Relaxed surfaces of BaGeAg2S4 (I-42m)

Miller indices refer to the conventional cell with roughly a = 6.8 Å, c = 8.0 Å. A slab's termination, or an adsorbate's site, needn't be the most stable one. Unless it was free, the lattice is the bulk crystal's, which may come from another functional.

A (001) slab (6 Ag, 3 Ba, 3 Ge and 12 S atoms), relaxed in r2SCAN+rVV10:
24
Lattice="6.8115 0 0 0 6.8115 0 0 0 27.8054" pbc="T T F"
S 1.27 1.394 8.597
S 5.542 5.418 8.597
Ag 0 3.406 8.718
Ge 0 0 9.766
Ba 3.406 3.406 10.007
S 5.507 1.253 11.098
S 1.305 5.559 11.098
Ag 0 3.406 11.761
Ag 3.406 0 11.896
S 2.103 2.117 12.658
S 4.708 4.694 12.658
Ba 0 0 13.903
Ge 3.406 3.406 13.903
S 4.708 2.117 15.148
S 2.103 4.694 15.148
Ag 3.406 0 15.91
Ag 0 3.406 16.045
S 1.305 1.253 16.707
S 5.507 5.559 16.707
Ba 3.406 3.406 17.799
Ge 0 0 18.039
Ag 0 3.406 19.087
S 5.542 1.394 19.208
S 1.27 5.418 19.208

A (001) slab (6 Ag, 3 Ba, 3 Ge and 12 S atoms), relaxed in r2SCAN+rVV10 with the first 8 atoms held:
24
Lattice="6.8115 0 0 0 6.8115 0 0 0 27.0542" pbc="T T F"
Ag 3.406 0 11.902
Ag 0 3.406 11.902
S 1.293 1.293 12.653
S 5.518 5.518 12.653
Ge 0 0 13.903
Ba 3.406 3.406 13.903
S 5.518 1.293 15.152
S 1.293 5.518 15.152
S 2.07 2.07 8.451
S 4.742 4.742 8.451
Ag 3.406 0 8.942
Ag 0 3.406 8.942
Ge 3.406 3.406 9.658
Ba 0 0 10.1
S 4.697 2.114 10.935
S 2.114 4.697 10.935
Ag 3.406 0 16.269
Ag 0 3.406 16.269
S 2.12 2.12 16.48
S 4.691 4.691 16.48
Ba 0 0 17.89
Ge 3.406 3.406 17.89
S 4.755 2.056 18.87
S 2.056 4.755 18.87

A (100) slab (8 Ag, 4 Ba, 4 Ge and 16 S atoms), relaxed in r2SCAN+rVV10 with the first 12 atoms held:
32
Lattice="6.8115 0 0 0 8.0036 0 0 0 28.6041" pbc="T T F"
Ge 3.406 0 12.599
Ag 0 2.001 12.599
Ba 3.406 4.002 12.599
Ag 0 6.003 12.599
S 2.112 1.25 13.893
S 4.699 6.754 13.893
S 5.518 2.752 14.711
S 1.293 5.251 14.711
Ba 0 0 16.005
Ag 3.406 2.001 16.005
Ge 0 4.002 16.005
Ag 3.406 6.003 16.005
S 5.574 2.621 7.819
S 1.238 5.383 7.819
Ge 0 4.002 9.008
Ag 3.571 2.579 9.245
Ag 3.241 5.425 9.245
Ba 0 0 9.258
S 1.353 2.762 10.351
S 5.458 5.242 10.351
S 4.719 1.251 11.327
S 2.092 6.752 11.327
S 1.313 2.75 17.278
S 5.498 5.253 17.278
S 4.759 1.24 18.253
S 2.052 6.763 18.253
Ba 3.406 4.002 19.347
Ag 0.165 1.423 19.359
Ag 6.646 6.58 19.359
Ge 3.406 0 19.597
S 2.168 1.381 20.785
S 4.644 6.623 20.785

A (101) slab (12 Ag, 6 Ba, 6 Ge and 24 S atoms), relaxed in r2SCAN+rVV10 with the first 22 atoms held:
48
Lattice="6.8115 0 0 0 10.5097 0 0 0 31.3617" pbc="T T F"
S 5.518 3.161 12.289
S 2.112 8.416 12.289
Ba 3.406 0.84 13.087
Ba 0 6.095 13.087
S 2.112 3.774 13.886
S 5.518 9.029 13.886
Ag 0 2.364 14.384
Ag 3.406 7.619 14.384
S 1.293 0.423 15.506
S 4.699 5.678 15.506
Ge 3.406 3.888 15.681
Ge 0 9.143 15.681
S 4.699 2.098 15.856
S 1.293 7.353 15.856
Ag 3.406 0.157 16.978
Ag 0 5.412 16.978
S 2.112 4.001 17.476
S 5.518 9.256 17.476
Ba 0 1.681 18.274
Ba 3.406 6.935 18.274
S 5.518 4.615 19.073
S 2.112 9.87 19.073
Ba 6.759 0.115 8.309
S 5.581 2.993 8.624
S 2.045 8.393 8.649
Ag 3.517 2.263 9.699
Ag 0.152 7.196 9.655
S 1.318 4.939 10.34
Ge 3.375 8.324 10.43
S 4.653 10.169 10.392
Ge 0.003 3.185 10.459
S 4.75 6.602 10.519
S 1.398 1.415 10.601
Ag 3.463 4.525 11.605
Ag 6.753 9.538 11.651
Ag 3.347 3.493 19.711
Ag 0.057 8.506 19.757
S 4.804 1.106 20.76
S 1.344 6.429 20.843
Ge 6.781 4.706 20.932
Ge 3.408 9.846 20.903
S 1.248 2.862 20.97
S 4.724 8.092 21.021
Ag 0.112 0.258 21.662
Ag 3.558 5.834 21.707
S 5.451 4.638 22.713
S 2.175 10.037 22.737
Ba 3.353 2.406 23.052

A (211) slab (8 Ag, 4 Ba, 4 Ge and 16 S atoms), relaxed in r2SCAN+rVV10 with the first 13 atoms held:
32
Lattice="6.262 0 0 1.4102 10.4146 0 0 0 26.5721" pbc="T T F"
Ag 3.131 5.569 11.555
S 7.061 6.689 11.624
S 5.723 10.252 11.828
S 4.503 3.424 12.02
Ba 2.557 9.411 12.267
Ag 0.574 2.84 12.978
S 4.056 6.867 13.594
Ge 6.262 6.682 13.69
Ag 4.278 0.11 14.402
S 1.946 1.23 14.471
S 6.87 4.794 14.675
S 7.061 8.381 14.867
Ba 3.705 3.953 15.113
S 6.487 7.22 7.9
Ge 2.229 7.198 8.588
S 4.447 1.784 8.721
S 3.118 5.288 8.914
Ag 0.081 0.31 9.032
S 3.251 9.027 9.03
Ba 6.224 4.368 9.494
Ag 5.775 8.632 9.875
Ge 3.712 1.74 10.793
S 1.502 1.89 10.791
Ag 3.268 7.797 15.855
S 5.133 1.403 16.439
Ge 1.078 1.2 16.543
Ag 6.343 4.646 17.436
S 3.038 9.709 17.56
S 4.577 6.304 17.654
Ba 6.136 8.97 17.72
S 1.534 2.789 18.114
Ag 3.083 4.574 18.158
